Relaxed structures from a DFT study of CO adsorbed on hydroxylated bixbyite In2O3(111), with 3.4 bridging OH per nm²

They can include metastable forms and reference structures, such as a clean host or a free molecule. Learned potentials proposed many of the starting structures, and made any amorphous part.

A slab (CH12In48O79), relaxed in r2SCAN+rVV10 with the first 49 atoms held:
140
Lattice="14.3236 0 0 -7.1618 12.4046 0 0 0 28" pbc="T T F"
H 4.276 0.312 5.001
H 11.913 3.546 5
H 5.291 8.563 5
H 0.086 6.326 5.257
H -1.729 9.163 5.256
H 1.632 9.319 5.257
O 4.125 0.157 5.938
O 12.12 3.493 5.937
O 5.232 8.755 5.94
O -0.043 6.332 6.211
O 1.694 9.202 6.211
O -1.659 9.272 6.21
O 3.449 5.996 6.622
O -3.696 6.417 6.621
O 0.241 12.394 6.621
O 8.838 3.029 6.812
O 5.363 3.233 6.812
O 7.277 6.14 6.812
O 10.528 0.131 6.859
O 2.008 3.218 6.858
O 8.942 9.053 6.859
In -1.904 5.331 7.169
In 3.492 8.091 7.17
In -1.595 11.385 7.169
In 3.666 1.933 7.328
In 7.031 1.986 7.265
In 10.812 2.209 7.328
In 9.084 5.096 7.264
In 5.364 5.319 7.264
In 7 8.26 7.328
In -0.003 8.269 7.389
In 1.7 5.216 7.525
In -3.497 8.32 7.525
In 1.79 11.269 7.525
In 0.347 2.245 7.673
In -5.394 10.978 7.673
In 5.04 11.583 7.672
O 1.87 0.644 7.817
O 12.826 1.298 7.816
O 6.782 10.46 7.818
O -0.257 4.351 8.133
O 3.517 10.007 8.134
O -3.268 10.448 8.133
O 5.279 0.783 8.196
O 11.002 4.181 8.196
O 5.197 7.437 8.195
O -1.653 7.294 8.305
O 1.667 7.327 8.305
O -0.021 10.185 8.306
O 8.711 5.219 9.339
O 7.295 2.228 9.354
O 5.457 4.96 9.356
O 10.535 1.837 9.533
O 7.468 8.22 9.547
O 3.509 2.29 9.591
O 1.962 4.884 9.695
O -3.886 8.29 9.736
O 1.938 11.661 9.693
O 0.283 2.025 9.841
O -5.528 11.128 9.873
O 5.256 11.649 9.851
In 12.531 1.353 10.146
In 6.876 10.194 10.138
In 2.031 0.875 10.158
In 5.424 1.261 10.239
In 10.484 4.005 10.181
In 5.579 7.079 10.21
In -3.529 10.344 10.207
In 0.006 4.146 10.298
In 3.558 10.342 10.314
In 7.162 4.138 10.378
In -2.033 7.354 10.444
In 0.242 10.525 10.448
In 8.749 1.196 10.497
In 3.819 4.219 10.486
In 1.798 6.959 10.457
In 8.907 6.994 10.511
O -0.264 6.253 10.782
O 1.829 9.081 10.834
O -1.935 3.393 10.949
O -1.653 9.553 10.9
O 5.207 9.053 10.963
O 10.826 5.899 11.075
O 3.774 6.465 11.14
O -3.301 12.275 11.101
O 6.86 0.034 11.233
O 5.59 3.047 11.401
O 8.883 3.33 11.397
O 7.061 6.08 11.419
O 12.651 0.945 12.297
O 1.618 1.122 12.294
O 7.241 10.529 12.291
O 9.168 0.843 12.496
O 0.281 3.956 12.468
O 3.351 4.141 12.507
O 3.612 10.68 12.481
O 9.208 7.555 12.587
O 1.507 7.042 12.81
O -1.862 7.486 12.79
In -0.27 5.998 12.987
In 2.105 9.146 13.021
In -1.666 9.522 13.042
O 0.309 10.224 13.022
In -1.67 3.035 13.102
In 5.34 9.436 13.111
In -0.004 0.068 13.201
In 3.369 0.226 13.152
In 10.726 6.132 13.196
In 3.514 6.125 13.336
In 8.639 9.36 13.432
In 7.47 0.025 13.492
In 10.897 0.186 13.479
In 8.995 2.949 13.47
In 1.881 3.07 13.529
In 5.278 3.235 13.48
In 7.296 6.284 13.502
O -1.946 11.702 13.722
O -1.939 5 13.82
O 3.793 8.188 13.823
O 7.079 2.158 13.885
O 8.995 5.062 13.891
O 5.482 5.293 13.93
O 6.922 8.316 14.041
O -3.598 9.46 14.039
O 10.919 2.277 14.051
O 3.669 1.995 14.153
O -5.42 11.527 14.278
O 0.032 1.979 14.42
O 5.539 11.445 14.39
O 2.076 4.92 14.7
O 2.133 11.812 14.713
H -3.496 10.109 14.772
C -1.829 11.736 15.149
H -5.141 11.61 15.205
H 5.59 11.32 15.345
H -0.15 1.976 15.367
O -0.669 12.027 15.51
H 2.199 4.907 15.654
H 2.019 11.918 15.662
O -2.847 11.456 15.791

A slab (CH12In48O79), relaxed in r2SCAN+rVV10 with the first 49 atoms held:
140
Lattice="14.3236 0 0 -7.1618 12.4046 0 0 0 28" pbc="T T F"
H 4.276 0.312 5.001
H 11.913 3.546 5
H 5.291 8.563 5
H 0.086 6.326 5.257
H -1.729 9.163 5.256
H 1.632 9.319 5.257
O 4.125 0.157 5.938
O 12.12 3.493 5.937
O 5.232 8.755 5.94
O -0.043 6.332 6.211
O 1.694 9.202 6.211
O -1.659 9.272 6.21
O 3.449 5.996 6.622
O -3.696 6.417 6.621
O 0.241 12.394 6.621
O 8.838 3.029 6.812
O 5.363 3.233 6.812
O 7.277 6.14 6.812
O 10.528 0.131 6.859
O 2.008 3.218 6.858
O 8.942 9.053 6.859
In -1.904 5.331 7.169
In 3.492 8.091 7.17
In -1.595 11.385 7.169
In 3.666 1.933 7.328
In 7.031 1.986 7.265
In 10.812 2.209 7.328
In 9.084 5.096 7.264
In 5.364 5.319 7.264
In 7 8.26 7.328
In -0.003 8.269 7.389
In 1.7 5.216 7.525
In -3.497 8.32 7.525
In 1.79 11.269 7.525
In 0.347 2.245 7.673
In -5.394 10.978 7.673
In 5.04 11.583 7.672
O 1.87 0.644 7.817
O 12.826 1.298 7.816
O 6.782 10.46 7.818
O -0.257 4.351 8.133
O 3.517 10.007 8.134
O -3.268 10.448 8.133
O 5.279 0.783 8.196
O 11.002 4.181 8.196
O 5.197 7.437 8.195
O -1.653 7.294 8.305
O 1.667 7.327 8.305
O -0.021 10.185 8.306
O 7.287 2.27 9.339
O 8.696 5.206 9.344
O 5.449 4.95 9.368
O 10.545 1.846 9.516
O 3.488 2.358 9.54
O 7.444 8.192 9.533
O 1.948 4.886 9.696
O -3.905 8.28 9.679
O 1.961 11.654 9.674
O 0.287 2.023 9.835
O -5.558 11.132 9.84
O 5.27 11.647 9.839
In 2.054 0.873 10.151
In 5.413 1.294 10.207
In 12.531 1.349 10.157
In 10.489 4.046 10.207
In 5.571 7.054 10.228
In 6.888 10.176 10.163
In -0.005 4.141 10.296
In -3.576 10.332 10.295
In 3.583 10.342 10.3
In 7.145 4.137 10.434
In 1.768 6.957 10.432
In -2.045 7.397 10.442
In 0.265 10.496 10.437
In 8.752 1.201 10.454
In 3.81 4.219 10.523
In 8.917 6.983 10.459
O -0.288 6.25 10.767
O 1.895 9.053 10.768
O -1.606 9.529 10.765
O -1.943 3.39 10.941
O 5.201 9.023 10.948
O -3.269 12.384 10.932
O 6.877 0.049 11.112
O 10.862 5.937 11.106
O 3.731 6.433 11.139
O 8.879 3.301 11.378
O 5.58 3.012 11.463
O 6.982 6.027 11.495
O 1.632 0.983 12.276
O 12.65 0.954 12.295
O 7.187 10.501 12.29
O 9.165 0.816 12.443
O 0.277 3.935 12.442
O 9.094 7.558 12.437
O 3.655 10.688 12.447
O -3.873 10.202 12.467
O 3.361 4.097 12.558
O 1.426 7.085 12.776
O -1.831 7.624 12.8
O 0.346 10.217 12.774
In -1.772 9.688 12.944
In -0.316 6.009 12.958
In 2.117 9.2 12.961
In -1.698 3.053 13.099
In 5.372 9.405 13.11
In -3.705 12.303 13.082
In 14.313 0.008 13.185
In 3.28 6.133 13.285
In -3.574 6.365 13.297
In 0.205 12.36 13.303
In 10.864 0.174 13.449
In 1.863 2.925 13.442
In 8.975 2.939 13.457
In 7.536 6.434 13.518
In 8.777 9.362 13.465
In 5.202 2.895 13.558
O -1.944 5.045 13.793
O 9.14 5.055 13.753
O 3.733 8.206 13.775
O -1.793 11.615 13.752
O 7.117 1.987 13.904
O 10.902 2.253 14.048
O 5.289 5.857 14.017
O 3.559 1.738 14.089
O 6.979 8.395 14.075
O 0.02 1.947 14.386
O -5.494 11.434 14.39
O 5.483 11.463 14.392
C 5.762 4.777 14.58
O 1.94 4.863 14.631
O 1.997 11.739 14.635
O -4.107 8.129 14.681
O 6.846 4.868 15.173
H -0.118 1.96 15.339
H 5.554 11.344 15.345
H -5.395 11.57 15.339
H 2.009 4.914 15.589
H -4.133 8.038 15.637
H 1.934 11.847 15.589

A slab (CH12In48O79), relaxed in r2SCAN+rVV10 with the first 49 atoms held:
140
Lattice="14.3236 0 0 -7.1618 12.4046 0 0 0 28" pbc="T T F"
H 4.276 0.312 5.001
H 11.913 3.546 5
H 5.291 8.563 5
H 0.086 6.326 5.257
H -1.729 9.163 5.256
H 1.632 9.319 5.257
O 4.125 0.157 5.938
O 12.12 3.493 5.937
O 5.232 8.755 5.94
O -0.043 6.332 6.211
O 1.694 9.202 6.211
O -1.659 9.272 6.21
O 3.449 5.996 6.622
O -3.696 6.417 6.621
O 0.241 12.394 6.621
O 8.838 3.029 6.812
O 5.363 3.233 6.812
O 7.277 6.14 6.812
O 10.528 0.131 6.859
O 2.008 3.218 6.858
O 8.942 9.053 6.859
In -1.904 5.331 7.169
In 3.492 8.091 7.17
In -1.595 11.385 7.169
In 3.666 1.933 7.328
In 7.031 1.986 7.265
In 10.812 2.209 7.328
In 9.084 5.096 7.264
In 5.364 5.319 7.264
In 7 8.26 7.328
In -0.003 8.269 7.389
In 1.7 5.216 7.525
In -3.497 8.32 7.525
In 1.79 11.269 7.525
In 0.347 2.245 7.673
In -5.394 10.978 7.673
In 5.04 11.583 7.672
O 1.87 0.644 7.817
O 12.826 1.298 7.816
O 6.782 10.46 7.818
O -0.257 4.351 8.133
O 3.517 10.007 8.134
O -3.268 10.448 8.133
O 5.279 0.783 8.196
O 11.002 4.181 8.196
O 5.197 7.437 8.195
O -1.653 7.294 8.305
O 1.667 7.327 8.305
O -0.021 10.185 8.306
O 8.714 5.23 9.343
O 7.295 2.237 9.351
O 5.454 4.96 9.358
O 10.533 1.843 9.533
O 3.504 2.281 9.597
O 7.464 8.22 9.553
O 1.959 4.883 9.698
O -3.89 8.297 9.749
O 1.951 11.668 9.686
O 0.284 2.021 9.847
O 5.253 11.652 9.849
O -5.527 11.119 9.876
In 12.528 1.356 10.144
In 6.866 10.195 10.129
In 2.031 0.864 10.175
In 5.42 1.256 10.243
In 10.482 4.013 10.182
In 5.573 7.076 10.211
In -3.52 10.35 10.206
In 0.005 4.145 10.301
In 3.557 10.343 10.311
In 7.162 4.141 10.379
In -2.037 7.355 10.439
In 0.26 10.535 10.432
In 8.746 1.203 10.492
In 3.818 4.211 10.488
In 1.796 6.952 10.457
In 8.903 7.001 10.528
O -0.277 6.257 10.797
O 1.83 9.073 10.826
O -1.938 3.4 10.947
O -1.627 9.54 10.857
O 5.194 9.049 10.956
O 10.823 5.912 11.09
O 3.772 6.452 11.147
O -3.298 12.261 11.114
O 6.87 0.036 11.212
O 5.596 3.042 11.402
O 8.883 3.342 11.401
O 7.061 6.085 11.424
O 12.632 0.951 12.295
O 1.615 1.065 12.313
O 7.191 10.544 12.278
O 9.17 0.858 12.49
O 0.281 3.951 12.469
O 3.348 4.114 12.507
O 3.595 10.681 12.481
O 9.196 7.561 12.628
O 1.502 7.03 12.809
O -1.877 7.523 12.858
In -0.279 6 12.996
In 2.106 9.126 13.01
In -1.61 9.56 12.979
O 0.347 10.25 13.007
In -1.675 3.04 13.101
In 5.307 9.435 13.105
In -0.041 0.074 13.219
In 3.346 0.113 13.191
In 10.716 6.132 13.207
In 3.507 6.1 13.341
In 8.558 9.377 13.4
In 7.488 0.051 13.509
In 10.887 0.195 13.482
In 1.88 3.03 13.518
In 8.995 2.96 13.474
In 5.26 3.197 13.48
In 7.276 6.27 13.512
O -3.672 9.926 13.553
O -1.827 11.802 13.717
O -1.945 5.005 13.819
O 3.782 8.17 13.824
O 7.086 2.168 13.903
O 8.987 5.067 13.907
O 5.47 5.264 13.931
O 6.88 8.307 14.036
O 3.654 1.933 14.131
O 10.916 2.288 14.057
O 0.006 1.994 14.42
O 5.496 11.443 14.394
O -5.572 11.535 14.38
H -3.528 10.327 14.457
O 2.079 4.888 14.696
O 2.124 11.854 14.731
C -1.777 11.701 15.131
H 5.544 11.322 15.35
H -5.38 11.657 15.32
H -0.175 2.001 15.368
O -0.66 11.99 15.592
H 2.201 4.88 15.65
O -2.827 11.304 15.677
H 2.008 11.973 15.678

A slab (CH12In48O79), relaxed in r2SCAN+rVV10 with the first 49 atoms held:
140
Lattice="14.3236 0 0 -7.1618 12.4046 0 0 0 28" pbc="T T F"
H 4.276 0.312 5.001
H 11.913 3.546 5
H 5.291 8.563 5
H 0.086 6.326 5.257
H -1.729 9.163 5.256
H 1.632 9.319 5.257
O 4.125 0.157 5.938
O 12.12 3.493 5.937
O 5.232 8.755 5.94
O -0.043 6.332 6.211
O 1.694 9.202 6.211
O -1.659 9.272 6.21
O 3.449 5.996 6.622
O -3.696 6.417 6.621
O 0.241 12.394 6.621
O 8.838 3.029 6.812
O 5.363 3.233 6.812
O 7.277 6.14 6.812
O 10.528 0.131 6.859
O 2.008 3.218 6.858
O 8.942 9.053 6.859
In -1.904 5.331 7.169
In 3.492 8.091 7.17
In -1.595 11.385 7.169
In 3.666 1.933 7.328
In 7.031 1.986 7.265
In 10.812 2.209 7.328
In 9.084 5.096 7.264
In 5.364 5.319 7.264
In 7 8.26 7.328
In -0.003 8.269 7.389
In 1.7 5.216 7.525
In -3.497 8.32 7.525
In 1.79 11.269 7.525
In 0.347 2.245 7.673
In -5.394 10.978 7.673
In 5.04 11.583 7.672
O 1.87 0.644 7.817
O 12.826 1.298 7.816
O 6.782 10.46 7.818
O -0.257 4.351 8.133
O 3.517 10.007 8.134
O -3.268 10.448 8.133
O 5.279 0.783 8.196
O 11.002 4.181 8.196
O 5.197 7.437 8.195
O -1.653 7.294 8.305
O 1.667 7.327 8.305
O -0.021 10.185 8.306
O 7.313 2.246 9.328
O 5.447 4.945 9.328
O 8.718 5.212 9.327
O 10.55 1.843 9.525
O 3.479 2.343 9.525
O 7.448 8.217 9.525
O 1.941 4.882 9.689
O -3.907 8.279 9.69
O 1.958 11.645 9.69
O 0.289 2.02 9.848
O -5.56 11.139 9.848
O 5.262 11.647 9.848
In 2.056 0.872 10.168
In 5.415 1.282 10.206
In 12.534 1.344 10.169
In 10.501 4.05 10.205
In 5.562 7.071 10.205
In 6.886 10.185 10.168
In 0.001 4.139 10.312
In -3.581 10.332 10.313
In 3.573 10.336 10.313
In 7.159 4.135 10.364
In 8.759 1.198 10.461
In 3.817 4.216 10.462
In 1.785 6.927 10.455
In 8.902 6.987 10.462
In -2.058 7.392 10.455
In 0.266 10.488 10.456
O -0.293 6.251 10.774
O 1.891 9.026 10.774
O -1.605 9.53 10.775
O -1.934 3.385 10.946
O 5.192 9.037 10.946
O -3.265 12.383 10.947
O 6.876 0.048 11.133
O 10.842 5.93 11.132
O 3.763 6.424 11.132
O 5.599 3.041 11.376
O 8.886 3.331 11.374
O 6.993 6.033 11.375
O 12.642 0.942 12.317
O 1.648 0.977 12.311
O 7.18 10.485 12.312
O 9.132 0.854 12.464
O 0.267 3.946 12.487
O 3.326 4.071 12.464
O 9.022 7.485 12.464
O -3.882 10.198 12.49
O 3.607 10.661 12.488
O 1.489 6.98 12.806
O -1.864 7.621 12.807
O 0.368 10.205 12.805
In -0.347 6.031 12.955
In 2.108 9.088 12.955
In -1.769 9.687 12.955
In -1.689 3.054 13.105
In 5.36 9.411 13.108
In -3.674 12.342 13.109
In 14.32 0 13.212
In 7.33 0.003 13.329
In 3.498 6.052 13.327
In 10.652 6.346 13.327
In 8.955 2.954 13.444
In 5.233 3.164 13.449
In 7.282 6.286 13.448
In 10.828 0.168 13.469
In 1.893 2.93 13.464
In 8.75 9.296 13.463
O -2.006 5.052 13.775
O 3.784 8.14 13.774
O -1.785 11.611 13.774
O 7.05 2.119 13.893
O 8.958 5.048 13.893
O 5.469 5.234 13.89
O 3.676 1.835 14.039
O 10.89 2.272 14.046
O 6.911 8.299 14.039
O 0.032 1.943 14.401
O -5.501 11.407 14.403
O 5.461 11.461 14.403
O 2.175 4.781 14.697
O -4.113 8.125 14.699
O 1.927 11.892 14.694
H -0.108 1.967 15.353
H 5.507 11.33 15.356
H -5.426 11.524 15.356
H 2.354 4.748 15.64
H -4.238 7.981 15.641
H 1.9 12.137 15.624
C 11.42 1.401 16.544
O 12.272 2.084 16.834

A slab (CH12In48O79), relaxed in r2SCAN+rVV10 with the first 49 atoms held:
140
Lattice="14.3236 0 0 -7.1618 12.4046 0 0 0 28" pbc="T T F"
H 4.276 0.312 5.001
H 11.913 3.546 5
H 5.291 8.563 5
H 0.086 6.326 5.257
H -1.729 9.163 5.256
H 1.632 9.319 5.257
O 4.125 0.157 5.938
O 12.12 3.493 5.937
O 5.232 8.755 5.94
O -0.043 6.332 6.211
O 1.694 9.202 6.211
O -1.659 9.272 6.21
O 3.449 5.996 6.622
O -3.696 6.417 6.621
O 0.241 12.394 6.621
O 8.838 3.029 6.812
O 5.363 3.233 6.812
O 7.277 6.14 6.812
O 10.528 0.131 6.859
O 2.008 3.218 6.858
O 8.942 9.053 6.859
In -1.904 5.331 7.169
In 3.492 8.091 7.17
In -1.595 11.385 7.169
In 3.666 1.933 7.328
In 7.031 1.986 7.265
In 10.812 2.209 7.328
In 9.084 5.096 7.264
In 5.364 5.319 7.264
In 7 8.26 7.328
In -0.003 8.269 7.389
In 1.7 5.216 7.525
In -3.497 8.32 7.525
In 1.79 11.269 7.525
In 0.347 2.245 7.673
In -5.394 10.978 7.673
In 5.04 11.583 7.672
O 1.87 0.644 7.817
O 12.826 1.298 7.816
O 6.782 10.46 7.818
O -0.257 4.351 8.133
O 3.517 10.007 8.134
O -3.268 10.448 8.133
O 5.279 0.783 8.196
O 11.002 4.181 8.196
O 5.197 7.437 8.195
O -1.653 7.294 8.305
O 1.667 7.327 8.305
O -0.021 10.185 8.306
O 7.327 2.22 9.339
O 5.456 4.944 9.324
O 8.719 5.194 9.331
O 10.545 1.833 9.544
O 3.48 2.346 9.518
O 7.449 8.212 9.526
O 1.945 4.882 9.684
O -3.91 8.27 9.685
O 1.949 11.649 9.708
O 0.297 2.026 9.841
O -5.564 11.141 9.842
O 5.259 11.649 9.846
In 12.546 1.353 10.147
In 2.061 0.873 10.156
In 5.419 1.281 10.206
In 10.499 4.037 10.207
In 5.569 7.068 10.205
In 6.886 10.183 10.166
In 0.006 4.144 10.307
In -3.587 10.328 10.306
In 3.573 10.337 10.31
In 7.162 4.117 10.365
In 1.789 6.923 10.445
In 8.763 1.185 10.531
In 3.822 4.218 10.455
In 8.902 6.976 10.461
In -2.062 7.389 10.452
In 0.261 10.492 10.473
O -0.29 6.254 10.767
O 1.891 9.025 10.761
O -1.609 9.533 10.769
O -1.925 3.393 10.935
O 5.192 9.038 10.947
O -3.265 12.382 10.934
O 10.838 5.92 11.13
O 3.767 6.43 11.124
O 6.872 0.059 11.177
O 5.587 3.045 11.365
O 8.89 3.296 11.387
O 6.997 6.018 11.373
O 1.655 0.99 12.297
O 12.696 0.955 12.284
O 7.185 10.484 12.303
O 0.278 3.957 12.483
O 3.324 4.087 12.457
O 9.018 7.474 12.463
O -3.905 10.186 12.461
O 3.603 10.671 12.491
O 9.118 0.803 12.573
O 1.497 6.969 12.791
O -1.872 7.616 12.785
O 0.355 10.175 12.821
In -0.345 6.043 12.947
In 2.102 9.068 12.925
In -1.793 9.677 12.951
In -1.667 3.082 13.095
In 5.362 9.417 13.109
In -3.699 12.346 13.094
In -7.134 12.403 13.206
In 3.501 6.064 13.323
In 10.654 6.344 13.325
In 7.222 0.045 13.379
In 10.941 0.214 13.39
In 5.216 3.198 13.441
In 7.285 6.287 13.446
In 1.899 2.942 13.465
In 8.967 2.96 13.468
In 8.748 9.291 13.451
O -1.991 5.071 13.782
O 3.777 8.153 13.773
O -1.858 11.59 13.768
O 7.029 2.192 13.877
O 8.964 5.053 13.896
O 5.46 5.264 13.89
O 3.674 1.847 14.029
O 10.922 2.296 13.992
O 6.911 8.302 14.035
O 0.041 1.946 14.394
O -5.483 11.41 14.393
O 5.507 11.469 14.37
O 2.181 4.791 14.699
O -4.097 8.138 14.681
C 1.37 11.882 15.191
O 2.619 11.916 15.209
H -0.099 1.96 15.347
H 5.482 11.389 15.329
H -5.4 11.534 15.345
H 2.381 4.747 15.638
H -4.191 8.015 15.63
O 0.778 11.393 16.282
H 1.478 11.159 16.923

A slab (H12In48O78), relaxed in r2SCAN+rVV10 with the first 49 atoms held:
138
Lattice="14.3236 0 0 -7.1618 12.4046 0 0 0 28" pbc="T T F"
H 4.276 0.312 5.001
H 11.913 3.546 5
H 5.291 8.563 5
H 0.086 6.326 5.257
H -1.729 9.163 5.256
H 1.632 9.319 5.257
O 4.125 0.157 5.938
O 12.12 3.493 5.937
O 5.232 8.755 5.94
O -0.043 6.332 6.211
O 1.694 9.202 6.211
O -1.659 9.272 6.21
O 3.449 5.996 6.622
O -3.696 6.417 6.621
O 0.241 12.394 6.621
O 8.838 3.029 6.812
O 5.363 3.233 6.812
O 7.277 6.14 6.812
O 10.528 0.131 6.859
O 2.008 3.218 6.858
O 8.942 9.053 6.859
In -1.904 5.331 7.169
In 3.492 8.091 7.17
In -1.595 11.385 7.169
In 3.666 1.933 7.328
In 7.031 1.986 7.265
In 10.812 2.209 7.328
In 9.084 5.096 7.264
In 5.364 5.319 7.264
In 7 8.26 7.328
In -0.003 8.269 7.389
In 1.7 5.216 7.525
In -3.497 8.32 7.525
In 1.79 11.269 7.525
In 0.347 2.245 7.673
In -5.394 10.978 7.673
In 5.04 11.583 7.672
O 1.87 0.644 7.817
O 12.826 1.298 7.816
O 6.782 10.46 7.818
O -0.257 4.351 8.133
O 3.517 10.007 8.134
O -3.268 10.448 8.133
O 5.279 0.783 8.196
O 11.002 4.181 8.196
O 5.197 7.437 8.195
O -1.653 7.294 8.305
O 1.667 7.327 8.305
O -0.021 10.185 8.306
O 8.705 5.222 9.335
O 7.286 2.242 9.351
O 5.446 4.953 9.356
O 10.545 1.843 9.518
O 7.456 8.225 9.545
O 3.506 2.284 9.598
O 1.96 4.879 9.694
O -3.889 8.296 9.729
O 1.937 11.655 9.688
O 0.288 2.019 9.849
O -5.52 11.134 9.883
O 5.254 11.648 9.855
In 12.535 1.351 10.147
In 6.877 10.195 10.146
In 2.038 0.872 10.191
In 5.414 1.268 10.237
In 10.489 4.021 10.182
In 5.567 7.083 10.209
In -3.52 10.352 10.218
In 0.002 4.142 10.293
In 3.553 10.345 10.316
In 8.761 1.209 10.447
In 7.153 4.143 10.385
In -2.036 7.357 10.44
In 0.233 10.509 10.443
In 3.815 4.217 10.493
In 1.789 6.952 10.453
In 8.9 6.998 10.492
O -0.272 6.245 10.779
O 1.826 9.077 10.825
O -1.939 3.388 10.948
O -1.656 9.542 10.917
O 5.195 9.058 10.968
O 10.827 5.911 11.081
O 3.766 6.47 11.14
O 6.87 0.035 11.187
O -3.271 12.278 11.153
O 5.587 3.037 11.422
O 8.886 3.349 11.389
O 7.038 6.074 11.412
O 12.658 0.94 12.3
O 1.655 1.107 12.328
O 7.23 10.513 12.303
O 9.211 0.87 12.434
O 0.268 3.949 12.464
O 3.34 4.146 12.507
O 9.157 7.552 12.541
O 3.583 10.681 12.503
O 1.492 7.04 12.794
O -1.855 7.481 12.787
In -0.277 5.984 12.986
In 2.079 9.131 13.003
O 0.296 10.244 13.009
In -1.677 3.035 13.101
In 5.321 9.432 13.116
In -1.684 9.491 13.086
In 0.014 0.059 13.196
In 3.46 0.265 13.221
In 10.713 6.185 13.206
In 3.505 6.125 13.332
In 7.493 0.072 13.352
In 10.892 0.193 13.475
In 9.022 2.99 13.461
In 1.863 3.08 13.53
In 5.276 3.223 13.508
In 7.279 6.279 13.492
In 8.612 9.329 13.466
O -1.96 5.005 13.81
O 3.767 8.188 13.827
O 7.128 2.22 13.902
O 9.001 5.095 13.903
O 5.468 5.29 13.939
O 10.921 2.275 14.067
O 6.885 8.299 14.056
O -2.419 11.181 14.111
O 5.565 0.024 14.179
O 3.611 2.062 14.222
O -3.736 9.061 14.263
O -5.428 11.493 14.298
O 0.014 1.975 14.422
O 5.519 11.451 14.394
O 2.021 4.955 14.686
O 2.034 11.948 14.738
H -3.58 9.679 14.991
H 5.564 11.322 15.349
H -5.302 11.58 15.252
H -0.183 1.978 15.366
H 2.156 4.935 15.639
H 1.963 12.222 15.658
